Relaxed structures from a DFT study of these cases:
- Si3H8 adsorbed on amorphous Si2N2O with 1.7 NH2, 3.4 OH and 3.4 NH per nm²
- the reaction O-H* + Si3H8 → O-SiH(SiH3)2* + H2 on amorphous Si2N2O with 1.7 NH2, 3.4 OH and 3.4 NH per nm²
- the reaction O-H* + Si3H8 → O-SiH2(SiH3)* + SiH4 on amorphous Si2N2O with 1.7 NH2, 3.4 OH and 3.4 NH per nm²
- the reaction N-H* + Si3H8 → N-SiH(SiH3)2* + H2 on amorphous Si2N2O with 1.7 NH2, 3.4 OH and 3.4 NH per nm²
- the reaction N-H* + Si3H8 → N-SiH2(SiH3)* + SiH4 on amorphous Si2N2O with 1.7 NH2, 3.4 OH and 3.4 NH per nm²

They can include metastable forms and reference structures, such as a clean host or a free molecule. Learned potentials proposed many of the starting structures, and made any amorphous part.

A slab (H24N38O18Si35), relaxed in r2SCAN+rVV10 with the first 43 atoms held:
115
Lattice="10.922 0 0 0.0679 10.7905 0 0 0 32.5" pbc="T T F"
H 0.708 9.594 6
H 10.115 7.177 6.79
N 0.896 10.101 6.853
H 7.609 5.787 6.981
H 4.85 7.588 7.139
H 3.106 3.447 7.18
H 0.412 4.178 7.151
H 6.426 8.573 7.28
H 3.903 5.499 7.486
H 7.761 3.693 7.649
O 9.733 1.228 7.785
H 4.053 0.94 7.923
N 7.094 8.241 7.956
Si 10.594 10.637 7.956
N 2.712 3.195 8.079
Si 4.576 6.609 8.206
Si 7.427 6.565 8.23
Si 10.137 7.73 8.165
N 9.49 9.339 8.226
N 7.232 0.273 8.261
Si 1.631 9.395 8.302
H 3.095 9.39 8.338
N 7.762 3.069 8.437
Si 1.142 3.917 8.402
H 6.286 0.528 8.525
Si 8.35 1.501 8.583
N 0.922 7.84 8.628
Si 3.59 1.934 8.909
Si 7.85 9.495 8.861
N 6.018 6.035 9.082
N 8.939 6.819 9.06
N 0.775 10.541 9.269
N 3.588 7.161 9.469
O 0.424 2.97 9.571
N 1.164 5.246 9.554
Si 1.85 6.815 9.665
O 4.874 2.335 9.835
O 2.588 1.441 10.069
Si 8.107 3.356 10.133
N 8.503 1.684 10.305
N 9.365 4.446 10.44
Si 9.002 6.091 10.548
Si 0.161 4.258 10.594
Si 1.459 0.439 10.61
N 7.649 9.656 10.609
Si 6.16 5.457 10.724
N 6.687 3.822 10.955
Si 3.828 7.159 11.201
Si 7.761 0.536 11.25
Si 5.567 2.558 11.288
O 10.336 6.614 11.279
N 2.102 7.265 11.35
O 2.454 10.033 11.277
N 7.518 6.307 11.38
O 4.787 5.868 11.487
N 0.427 1.045 11.881
N 6.257 1.096 11.96
Si 1.794 8.786 12.079
N 0.125 9.114 12.066
O 4.4 8.306 12.221
O 4.599 3.345 12.299
N 0.416 4.021 12.323
Si 7.959 9.214 12.316
Si 10.416 7.644 12.543
N 8.793 10.732 12.53
Si 10.46 10.621 12.675
Si 0.829 2.419 12.868
Si 7.992 6.417 13.019
N 8.817 7.915 12.964
N 2.448 2.211 13.32
N 6.639 9.335 13.418
Si 5.92 0.18 13.453
Si 3.677 3.355 13.598
Si 10.735 5.079 13.707
N 0.343 6.743 13.687
N 2.279 8.707 13.738
Si 3.953 8.979 13.684
N 8.964 5.158 13.754
N 4.303 10.681 13.774
O 3.174 4.792 14.092
O 10.902 2.166 14.266
N 6.848 6.466 14.265
O 10.713 10.489 14.301
Si 3.23 1.126 14.424
O 6.61 1.03 14.68
Si 6.447 8.105 14.702
Si 1.344 7.66 14.787
N 4.358 2.41 14.886
O 6.717 3.766 14.928
Si 7.691 5.07 14.978
N 4.763 8.221 15
Si 0.317 0.89 15.232
N 0.591 4.614 15.165
Si 6.003 2.367 15.39
N 2 0.688 15.532
Si 2.241 5.024 15.458
H 10.703 9.06 15.457
H 0.297 3.757 15.608
H 3.338 6.972 15.644
N 2.362 6.682 15.732
O 0.41 8.451 15.867
H 4.535 8.611 15.908
O 7.277 8.521 16.048
H 2.188 0.007 16.259
H 3.336 3.356 16.375
H 7.711 7.784 16.495
N 8.267 5.32 16.558
H 9.533 0.884 16.66
O 10.489 0.985 16.661
O 2.83 4.126 16.679
H 9.232 5.607 16.66
N 6.298 2.178 17.059
H 8.016 4.664 17.283
H 6.279 1.243 17.438
H 5.904 2.83 17.72

A slab (H30N38O18Si38), relaxed in r2SCAN+rVV10 with the first 43 atoms held:
124
Lattice="10.922 0 0 0.0679 10.7905 0 0 0 32.5" pbc="T T F"
H 0.708 9.594 6
H 10.115 7.177 6.79
N 0.896 10.101 6.853
H 7.609 5.787 6.981
H 4.85 7.588 7.139
H 3.106 3.447 7.18
H 0.412 4.178 7.151
H 6.426 8.573 7.28
H 3.903 5.499 7.486
H 7.761 3.693 7.649
O 9.733 1.228 7.785
H 4.053 0.94 7.923
N 7.094 8.241 7.956
Si 10.594 10.637 7.956
N 2.712 3.195 8.079
Si 4.576 6.609 8.206
Si 7.427 6.565 8.23
Si 10.137 7.73 8.165
N 9.49 9.339 8.226
N 7.232 0.273 8.261
Si 1.631 9.395 8.302
H 3.095 9.39 8.338
N 7.762 3.069 8.437
Si 1.142 3.917 8.402
H 6.286 0.528 8.525
Si 8.35 1.501 8.583
N 0.922 7.84 8.628
Si 3.59 1.934 8.909
Si 7.85 9.495 8.861
N 6.018 6.035 9.082
N 8.939 6.819 9.06
N 0.775 10.541 9.269
N 3.588 7.161 9.469
O 0.424 2.97 9.571
N 1.164 5.246 9.554
Si 1.85 6.815 9.665
O 4.874 2.335 9.835
O 2.588 1.441 10.069
Si 8.107 3.356 10.133
N 8.503 1.684 10.305
N 9.365 4.446 10.44
Si 9.002 6.091 10.548
Si 0.161 4.258 10.594
Si 1.459 0.438 10.609
N 7.651 9.658 10.615
Si 6.161 5.467 10.728
N 6.686 3.829 10.954
Si 3.833 7.182 11.189
Si 7.763 0.538 11.257
Si 5.568 2.565 11.288
O 10.334 6.606 11.297
N 2.102 7.257 11.348
O 2.446 10.037 11.285
N 7.521 6.312 11.384
O 4.798 5.898 11.5
N 0.426 1.041 11.877
N 6.261 1.107 11.97
O 4.38 8.382 12.145
Si 1.806 8.777 12.08
N 0.135 9.106 12.083
O 4.594 3.368 12.289
N 0.421 4.02 12.316
Si 7.958 9.216 12.331
N 8.799 10.732 12.537
Si 10.422 7.638 12.56
Si 10.466 10.615 12.679
Si 0.827 2.416 12.857
Si 7.995 6.415 13.026
N 8.822 7.915 12.975
N 2.448 2.224 13.311
N 6.638 9.347 13.436
Si 5.923 0.191 13.467
Si 3.671 3.375 13.585
Si 10.732 5.067 13.693
N 8.975 5.151 13.739
N 0.364 6.732 13.708
N 2.306 8.665 13.738
Si 3.98 8.976 13.67
N 4.31 10.682 13.788
O 3.154 4.823 14.079
O 10.882 2.157 14.243
N 6.871 6.454 14.289
O 10.735 10.48 14.306
Si 3.237 1.14 14.423
O 6.601 1.043 14.695
Si 6.455 8.101 14.713
Si 1.364 7.66 14.8
N 4.357 2.441 14.878
O 6.741 3.764 14.923
N 4.772 8.173 14.939
Si 7.722 5.062 14.986
N 0.577 4.57 15.143
Si 0.316 0.902 15.228
H 4.3 7.329 15.247
Si 6.003 2.386 15.398
Si 2.212 5.001 15.432
N 1.997 0.737 15.528
H 10.791 9.127 15.484
H 0.299 3.692 15.551
N 2.305 6.657 15.838
O 0.459 8.473 15.888
O 7.34 8.537 16.016
H 2.221 0.155 16.325
H 3.356 3.37 16.371
N 8.349 5.282 16.547
H 7.727 7.802 16.506
H 9.328 5.524 16.631
H 9.526 0.874 16.652
O 10.481 0.994 16.652
O 2.791 4.108 16.664
H 5.371 5.562 16.709
N 6.27 2.211 17.07
H 8.066 4.665 17.294
H 3.822 9.986 17.413
H 6.176 1.289 17.471
Si 2.675 6.997 17.522
H 5.922 2.908 17.713
Si 4.783 6.055 17.987
Si 2.836 9.214 18.225
H 1.564 9.979 18.254
H 1.667 6.358 18.416
H 5.739 7.048 18.552
H 4.722 4.903 18.926
H 3.375 9.137 19.611

A slab (H30N38O18Si38), relaxed in r2SCAN+rVV10 with the first 43 atoms held:
124
Lattice="10.922 0 0 0.0679 10.7905 0 0 0 32.5" pbc="T T F"
H 0.708 9.594 6
H 10.115 7.177 6.79
N 0.896 10.101 6.853
H 7.608 5.787 6.981
H 4.85 7.588 7.139
H 3.106 3.447 7.18
H 0.412 4.178 7.15
H 6.426 8.573 7.28
H 3.903 5.499 7.486
H 7.761 3.693 7.649
O 9.733 1.228 7.785
H 4.053 0.94 7.923
N 7.094 8.241 7.956
Si 10.594 10.637 7.956
N 2.712 3.195 8.079
Si 4.576 6.609 8.206
Si 7.427 6.565 8.23
Si 10.137 7.73 8.165
N 9.49 9.339 8.226
N 7.232 0.273 8.261
Si 1.631 9.395 8.302
H 3.095 9.39 8.338
N 7.762 3.068 8.437
Si 1.142 3.917 8.402
H 6.286 0.528 8.525
Si 8.35 1.5 8.583
N 0.922 7.84 8.628
Si 3.59 1.934 8.909
Si 7.85 9.495 8.861
N 6.018 6.035 9.082
N 8.939 6.819 9.06
N 0.775 10.541 9.269
N 3.588 7.161 9.469
O 0.424 2.97 9.571
N 1.164 5.246 9.554
Si 1.85 6.815 9.665
O 4.874 2.335 9.835
O 2.588 1.441 10.069
Si 8.107 3.356 10.133
N 8.503 1.684 10.305
N 9.365 4.446 10.44
Si 9.002 6.091 10.548
Si 0.161 4.258 10.594
Si 1.458 0.438 10.609
N 7.651 9.658 10.615
Si 6.161 5.467 10.728
N 6.687 3.829 10.954
Si 3.833 7.182 11.189
Si 7.763 0.537 11.257
Si 5.568 2.565 11.288
O 10.335 6.606 11.296
N 2.102 7.258 11.348
O 2.446 10.037 11.285
N 7.521 6.312 11.384
O 4.798 5.899 11.501
N 0.426 1.041 11.878
N 6.261 1.107 11.971
O 4.38 8.383 12.144
Si 1.805 8.777 12.081
N 0.135 9.107 12.084
O 4.596 3.369 12.29
N 0.422 4.02 12.316
Si 7.958 9.215 12.33
N 8.798 10.732 12.537
Si 10.423 7.639 12.559
Si 10.465 10.616 12.681
Si 0.828 2.416 12.857
Si 7.995 6.415 13.026
N 8.822 7.915 12.975
N 2.449 2.224 13.312
N 6.639 9.347 13.438
Si 5.924 0.19 13.467
Si 3.672 3.375 13.587
Si 10.732 5.068 13.693
N 8.975 5.15 13.739
N 0.365 6.732 13.707
N 2.306 8.666 13.738
Si 3.98 8.976 13.67
N 4.311 10.683 13.788
O 3.157 4.824 14.081
O 10.883 2.159 14.243
N 6.871 6.453 14.289
O 10.731 10.483 14.308
Si 3.238 1.139 14.423
O 6.604 1.043 14.694
Si 6.454 8.1 14.714
Si 1.363 7.661 14.799
N 4.358 2.44 14.878
O 6.741 3.765 14.926
N 4.772 8.173 14.938
Si 7.722 5.062 14.987
N 0.579 4.571 15.143
Si 0.316 0.903 15.228
H 4.299 7.331 15.25
Si 6.005 2.384 15.398
Si 2.214 5.004 15.432
N 1.997 0.738 15.528
H 10.786 9.125 15.485
H 0.302 3.693 15.551
N 2.305 6.659 15.837
O 0.457 8.473 15.886
O 7.336 8.532 16.019
H 2.219 0.158 16.328
H 3.353 3.371 16.374
N 8.35 5.284 16.548
H 7.729 7.796 16.503
H 9.329 5.524 16.631
H 9.529 0.893 16.658
O 10.485 1 16.654
O 2.792 4.112 16.665
H 5.379 5.577 16.737
N 6.273 2.207 17.071
H 8.064 4.671 17.296
H 3.867 9.974 17.411
H 6.18 1.283 17.468
Si 2.668 7.005 17.522
H 5.923 2.901 17.715
Si 4.763 6.046 18.011
Si 2.858 9.223 18.212
H 1.599 10.01 18.215
H 1.646 6.384 18.413
H 5.706 7.029 18.615
H 4.683 4.877 18.927
H 3.371 9.146 19.608

A slab (H24N38O18Si35), relaxed in r2SCAN+rVV10 with the first 43 atoms held:
115
Lattice="10.922 0 0 0.0679 10.7905 0 0 0 32.5" pbc="T T F"
H 0.708 9.594 6
H 10.115 7.177 6.79
N 0.896 10.101 6.853
H 7.608 5.787 6.981
H 4.85 7.588 7.139
H 3.106 3.447 7.18
H 0.412 4.178 7.15
H 6.426 8.573 7.28
H 3.903 5.499 7.486
H 7.761 3.693 7.649
O 9.733 1.228 7.785
H 4.053 0.94 7.923
N 7.094 8.241 7.956
Si 10.594 10.637 7.956
N 2.712 3.195 8.079
Si 4.576 6.609 8.206
Si 7.427 6.565 8.23
Si 10.137 7.73 8.165
N 9.49 9.339 8.226
N 7.232 0.273 8.261
Si 1.631 9.395 8.302
H 3.095 9.39 8.338
N 7.762 3.068 8.436
Si 1.142 3.917 8.402
H 6.286 0.528 8.525
Si 8.35 1.5 8.583
N 0.922 7.84 8.628
Si 3.59 1.934 8.909
Si 7.85 9.495 8.861
N 6.018 6.035 9.082
N 8.939 6.819 9.06
N 0.775 10.541 9.269
N 3.588 7.161 9.469
O 0.424 2.97 9.571
N 1.164 5.246 9.554
Si 1.85 6.815 9.665
O 4.874 2.335 9.835
O 2.588 1.441 10.069
Si 8.107 3.356 10.133
N 8.503 1.684 10.304
N 9.365 4.446 10.44
Si 9.002 6.091 10.548
Si 0.161 4.258 10.594
Si 1.457 0.44 10.61
N 7.652 9.657 10.608
Si 6.164 5.467 10.729
N 6.687 3.829 10.953
Si 3.833 7.172 11.187
Si 7.766 0.535 11.251
Si 5.569 2.566 11.286
O 10.336 6.607 11.293
N 2.102 7.254 11.348
O 2.449 10.034 11.271
N 7.524 6.309 11.391
O 4.795 5.887 11.497
N 0.431 1.038 11.893
N 6.266 1.107 11.96
O 4.39 8.369 12.139
Si 1.807 8.779 12.068
N 0.136 9.108 12.077
O 4.597 3.359 12.296
N 0.415 4.018 12.325
Si 7.957 9.207 12.314
N 8.795 10.725 12.531
Si 10.423 7.64 12.554
Si 10.461 10.611 12.683
Si 0.828 2.418 12.873
Si 8.002 6.414 13.037
N 8.823 7.915 12.972
N 2.45 2.234 13.326
Si 5.926 0.179 13.44
N 6.626 9.332 13.403
Si 3.678 3.378 13.595
Si 10.738 5.074 13.717
N 0.362 6.745 13.709
N 2.314 8.676 13.72
Si 3.99 8.977 13.655
N 4.312 10.687 13.743
N 8.979 5.159 13.766
O 3.182 4.825 14.101
O 10.911 2.137 14.276
N 6.865 6.45 14.291
O 10.701 10.46 14.316
Si 3.247 1.127 14.403
O 6.611 1.002 14.688
Si 6.447 8.095 14.696
O 6.771 3.692 14.813
Si 1.382 7.668 14.779
N 4.356 2.428 14.885
Si 7.688 5.031 14.977
N 4.778 8.216 14.952
N 0.617 4.564 15.142
Si 0.335 0.857 15.223
Si 6.002 2.356 15.367
H 4.25 7.468 15.399
N 2.024 0.641 15.5
Si 2.247 5.004 15.459
H 0.285 3.727 15.59
H 10.775 9.064 15.555
N 2.36 6.67 15.784
O 0.536 8.486 15.918
O 7.398 8.475 15.975
H 2.287 10.62 16.078
H 7.458 9.415 16.169
H 3.35 3.362 16.389
O 10.45 0.92 16.633
N 8.199 5.111 16.578
O 2.816 4.114 16.699
H 2.199 6.904 16.758
H 8.65 5.935 16.943
N 6.133 2.166 17.052
H 7.757 4.551 17.287
H 0.047 1.147 17.407
H 6.959 1.764 17.466
H 5.637 2.757 17.698

A slab (H28N38O18Si37), relaxed in r2SCAN+rVV10 with the first 43 atoms held:
121
Lattice="10.922 0 0 0.0679 10.7905 0 0 0 32.5" pbc="T T F"
H 0.708 9.594 6
H 10.115 7.177 6.79
N 0.896 10.101 6.853
H 7.608 5.787 6.981
H 4.85 7.588 7.139
H 3.106 3.447 7.18
H 0.412 4.178 7.15
H 6.426 8.573 7.28
H 3.903 5.499 7.486
H 7.761 3.693 7.649
O 9.733 1.228 7.785
H 4.053 0.94 7.923
N 7.094 8.241 7.956
Si 10.594 10.637 7.956
N 2.712 3.195 8.079
Si 4.576 6.609 8.206
Si 7.427 6.565 8.23
Si 10.137 7.73 8.165
N 9.49 9.339 8.226
N 7.232 0.273 8.261
Si 1.631 9.395 8.302
H 3.095 9.39 8.338
N 7.762 3.068 8.436
Si 1.142 3.917 8.402
H 6.286 0.528 8.525
Si 8.35 1.5 8.583
N 0.922 7.84 8.628
Si 3.59 1.934 8.909
Si 7.85 9.495 8.861
N 6.018 6.035 9.082
N 8.939 6.819 9.06
N 0.775 10.541 9.269
N 3.588 7.161 9.469
O 0.424 2.97 9.571
N 1.164 5.246 9.554
Si 1.85 6.815 9.665
O 4.874 2.335 9.835
O 2.588 1.441 10.069
Si 8.107 3.356 10.133
N 8.503 1.684 10.304
N 9.365 4.446 10.44
Si 9.002 6.091 10.548
Si 0.161 4.258 10.594
Si 1.457 0.44 10.609
N 7.651 9.656 10.609
Si 6.162 5.466 10.729
N 6.687 3.829 10.953
Si 3.833 7.176 11.188
Si 7.764 0.536 11.251
Si 5.568 2.566 11.288
O 10.336 6.604 11.295
N 2.102 7.255 11.348
O 2.449 10.035 11.271
N 7.522 6.309 11.388
O 4.795 5.89 11.498
N 0.431 1.039 11.891
N 6.264 1.106 11.958
O 4.388 8.373 12.14
Si 1.805 8.78 12.068
N 0.134 9.108 12.07
O 4.598 3.36 12.3
N 0.42 4.015 12.325
Si 7.956 9.209 12.317
N 8.795 10.727 12.53
Si 10.421 7.643 12.552
Si 10.461 10.611 12.68
Si 0.834 2.413 12.874
Si 7.998 6.413 13.032
N 8.821 7.915 12.971
N 2.454 2.23 13.331
Si 5.929 0.188 13.447
N 6.629 9.337 13.412
Si 3.68 3.378 13.602
N 8.983 5.149 13.745
Si 10.742 5.077 13.703
N 0.359 6.748 13.708
N 2.31 8.681 13.72
Si 3.987 8.981 13.657
N 4.316 10.69 13.753
O 3.168 4.822 14.103
O 10.92 2.136 14.281
N 6.867 6.449 14.291
O 10.709 10.458 14.308
Si 3.251 1.13 14.416
O 6.618 1.03 14.677
Si 6.442 8.092 14.696
Si 1.376 7.675 14.78
N 4.357 2.434 14.893
O 6.751 3.735 14.861
N 4.773 8.211 14.949
Si 7.719 5.042 14.976
Si 0.337 0.848 15.228
N 0.591 4.579 15.154
Si 6.003 2.369 15.386
H 4.247 7.464 15.397
N 2.026 0.644 15.51
H 0.322 3.676 15.514
Si 2.235 5.008 15.462
H 10.744 9.046 15.577
N 2.35 6.673 15.783
O 0.525 8.481 15.922
O 7.377 8.456 15.994
H 2.297 10.644 16.114
H 7.355 9.378 16.271
H 3.351 3.374 16.408
N 8.34 5.203 16.547
O 10.436 0.9 16.626
H 9.301 5.53 16.563
O 2.788 4.112 16.701
H 2.206 6.911 16.759
N 6.129 2.129 17.065
H 0.007 1.131 17.416
H 7.015 1.806 17.428
H 5.969 5.595 17.502
H 5.737 2.813 17.695
Si 7.389 5.543 17.958
H 9.304 8.043 18.345
H 7.008 8.603 18.889
H 7.47 4.433 18.952
Si 8.053 7.553 18.98
H 8.328 7.318 20.425

A slab (H28N38O18Si37), relaxed in r2SCAN+rVV10 with the first 43 atoms held:
121
Lattice="10.922 0 0 0.0679 10.7905 0 0 0 32.5" pbc="T T F"
H 0.708 9.594 6
H 10.115 7.177 6.79
N 0.896 10.101 6.853
H 7.608 5.787 6.981
H 4.85 7.588 7.139
H 3.106 3.447 7.18
H 0.412 4.178 7.15
H 6.426 8.573 7.28
H 3.903 5.499 7.486
H 7.761 3.693 7.649
O 9.733 1.228 7.785
H 4.053 0.94 7.923
N 7.094 8.241 7.956
Si 10.594 10.637 7.956
N 2.712 3.195 8.079
Si 4.576 6.609 8.206
Si 7.427 6.565 8.23
Si 10.137 7.73 8.165
N 9.49 9.339 8.226
N 7.232 0.273 8.261
Si 1.631 9.395 8.302
H 3.095 9.39 8.338
N 7.762 3.068 8.436
Si 1.142 3.917 8.402
H 6.286 0.528 8.525
Si 8.35 1.5 8.583
N 0.922 7.84 8.628
Si 3.59 1.934 8.909
Si 7.85 9.495 8.861
N 6.018 6.035 9.082
N 8.939 6.819 9.06
N 0.775 10.541 9.269
N 3.588 7.161 9.469
O 0.424 2.97 9.571
N 1.164 5.246 9.554
Si 1.85 6.815 9.665
O 4.874 2.335 9.835
O 2.588 1.441 10.069
Si 8.107 3.356 10.133
N 8.503 1.684 10.304
N 9.365 4.446 10.44
Si 9.002 6.091 10.548
Si 0.161 4.258 10.594
Si 1.459 0.439 10.609
N 7.649 9.659 10.607
Si 6.163 5.466 10.728
N 6.687 3.829 10.952
Si 3.833 7.171 11.187
Si 7.763 0.538 11.252
Si 5.566 2.569 11.29
O 10.338 6.604 11.294
N 2.102 7.253 11.348
O 2.451 10.033 11.27
N 7.521 6.31 11.39
O 4.795 5.886 11.497
N 0.432 1.038 11.89
N 6.266 1.113 11.964
O 4.392 8.366 12.138
Si 1.808 8.779 12.069
N 0.137 9.107 12.072
O 4.596 3.367 12.299
N 0.426 4.014 12.324
Si 7.956 9.21 12.314
N 8.796 10.727 12.529
Si 10.422 7.642 12.552
Si 10.461 10.61 12.68
Si 0.838 2.411 12.872
Si 8.001 6.413 13.034
N 8.822 7.916 12.968
N 2.457 2.227 13.326
Si 5.926 0.187 13.448
N 6.63 9.338 13.407
Si 3.685 3.368 13.608
N 8.992 5.148 13.731
Si 10.749 5.079 13.697
N 0.361 6.749 13.707
N 2.316 8.675 13.72
Si 3.994 8.97 13.655
N 4.315 10.677 13.743
O 3.179 4.809 14.125
O 10.928 2.134 14.283
N 6.886 6.451 14.313
O 10.704 10.458 14.309
Si 3.256 1.121 14.402
O 6.599 1.012 14.7
Si 6.457 8.102 14.7
Si 1.379 7.672 14.779
N 4.375 2.409 14.874
O 6.803 3.726 14.852
N 4.784 8.205 14.949
Si 7.75 5.048 14.981
Si 0.344 0.843 15.227
N 0.585 4.577 15.158
Si 6.018 2.392 15.379
H 4.262 7.453 15.395
N 2.034 0.623 15.495
H 0.344 3.648 15.471
Si 2.231 5 15.473
H 10.75 9.048 15.573
N 2.347 6.668 15.784
O 0.531 8.484 15.92
O 7.398 8.504 15.977
H 7.516 9.446 16.132
H 2.293 10.593 16.061
H 3.46 3.487 16.534
N 8.422 5.194 16.533
H 9.437 5.26 16.501
O 10.452 0.9 16.628
O 2.742 4.107 16.727
H 2.202 6.905 16.76
N 6.146 2.415 17.072
H 0.029 1.107 17.42
H 6.992 2.765 17.496
H 5.746 1.679 17.633
H 6.301 6.212 17.652
Si 7.681 5.777 17.991
H 9.025 8.729 18.27
H 7.548 4.675 18.993
Si 8.991 7.438 18.996
H 10.383 6.915 19.098
H 8.502 7.677 20.381

A slab (H28N38O18Si37), relaxed in r2SCAN+rVV10 with the first 43 atoms held:
121
Lattice="10.922 0 0 0.0679 10.7905 0 0 0 32.5" pbc="T T F"
H 0.708 9.594 6
H 10.115 7.177 6.79
N 0.896 10.101 6.853
H 7.609 5.787 6.981
H 4.85 7.588 7.139
H 3.106 3.447 7.18
H 0.412 4.178 7.151
H 6.426 8.573 7.28
H 3.903 5.499 7.486
H 7.761 3.693 7.649
O 9.733 1.228 7.785
H 4.053 0.94 7.923
N 7.094 8.241 7.956
Si 10.594 10.637 7.956
N 2.712 3.195 8.079
Si 4.576 6.609 8.206
Si 7.427 6.565 8.23
Si 10.137 7.73 8.165
N 9.49 9.339 8.226
N 7.232 0.273 8.261
Si 1.631 9.395 8.302
H 3.095 9.39 8.338
N 7.762 3.069 8.437
Si 1.142 3.917 8.402
H 6.286 0.528 8.525
Si 8.35 1.501 8.583
N 0.922 7.84 8.628
Si 3.59 1.934 8.909
Si 7.85 9.495 8.861
N 6.018 6.035 9.082
N 8.939 6.819 9.06
N 0.775 10.541 9.269
N 3.588 7.161 9.469
O 0.424 2.97 9.571
N 1.164 5.246 9.554
Si 1.85 6.815 9.665
O 4.874 2.335 9.835
O 2.588 1.441 10.069
Si 8.107 3.356 10.133
N 8.503 1.684 10.305
N 9.365 4.446 10.44
Si 9.002 6.091 10.548
Si 0.161 4.258 10.594
Si 1.457 0.441 10.609
N 7.651 9.657 10.61
Si 6.162 5.465 10.728
N 6.685 3.827 10.954
Si 3.832 7.173 11.189
Si 7.762 0.537 11.254
Si 5.565 2.565 11.292
O 10.334 6.61 11.291
N 2.102 7.257 11.347
O 2.449 10.035 11.272
N 7.523 6.309 11.385
O 4.793 5.886 11.496
N 0.429 1.04 11.887
N 6.263 1.106 11.968
Si 1.804 8.781 12.068
N 0.133 9.109 12.077
O 4.389 8.363 12.152
O 4.597 3.355 12.31
N 0.42 4.02 12.321
Si 7.957 9.209 12.317
N 8.792 10.728 12.535
Si 10.424 7.64 12.555
Si 10.46 10.614 12.681
Si 0.826 2.419 12.871
Si 8.006 6.413 13.026
N 8.823 7.917 12.976
N 2.446 2.227 13.326
N 6.628 9.33 13.413
Si 5.92 0.181 13.454
Si 3.671 3.371 13.608
Si 10.75 5.072 13.713
N 0.37 6.741 13.699
N 2.307 8.68 13.721
Si 3.979 8.98 13.662
N 8.991 5.167 13.76
N 4.305 10.684 13.754
O 3.182 4.821 14.114
O 10.889 2.147 14.261
N 6.854 6.436 14.264
O 10.702 10.469 14.312
Si 3.234 1.124 14.416
O 6.585 1.009 14.709
Si 6.435 8.074 14.674
O 6.795 3.684 14.764
Si 1.374 7.67 14.779
N 4.347 2.42 14.898
Si 7.702 5.023 14.955
N 4.772 8.214 14.964
N 0.619 4.567 15.144
Si 0.317 0.88 15.229
Si 5.995 2.393 15.363
H 4.239 7.454 15.387
N 1.999 0.675 15.509
Si 2.247 5.01 15.473
H 10.806 9.112 15.485
H 0.28 3.747 15.621
N 2.356 6.682 15.783
O 0.494 8.48 15.893
O 7.347 8.454 15.977
H 2.265 10.759 16.208
H 3.382 3.42 16.476
N 8.234 5.072 16.555
H 9.585 0.671 16.706
O 10.505 0.954 16.668
O 2.804 4.155 16.733
H 2.22 6.922 16.759
H 8.844 5.814 16.862
H 4.399 10.752 16.893
N 6.155 2.468 17.06
H 8.04 10.617 17.164
H 7.622 4.753 17.291
Si 7.26 9.357 17.33
H 7.072 2.387 17.474
H 5.469 2.017 17.647
Si 5.057 9.9 17.915
H 4.221 8.696 18.152
H 7.894 8.6 18.441
H 5.098 10.693 19.178
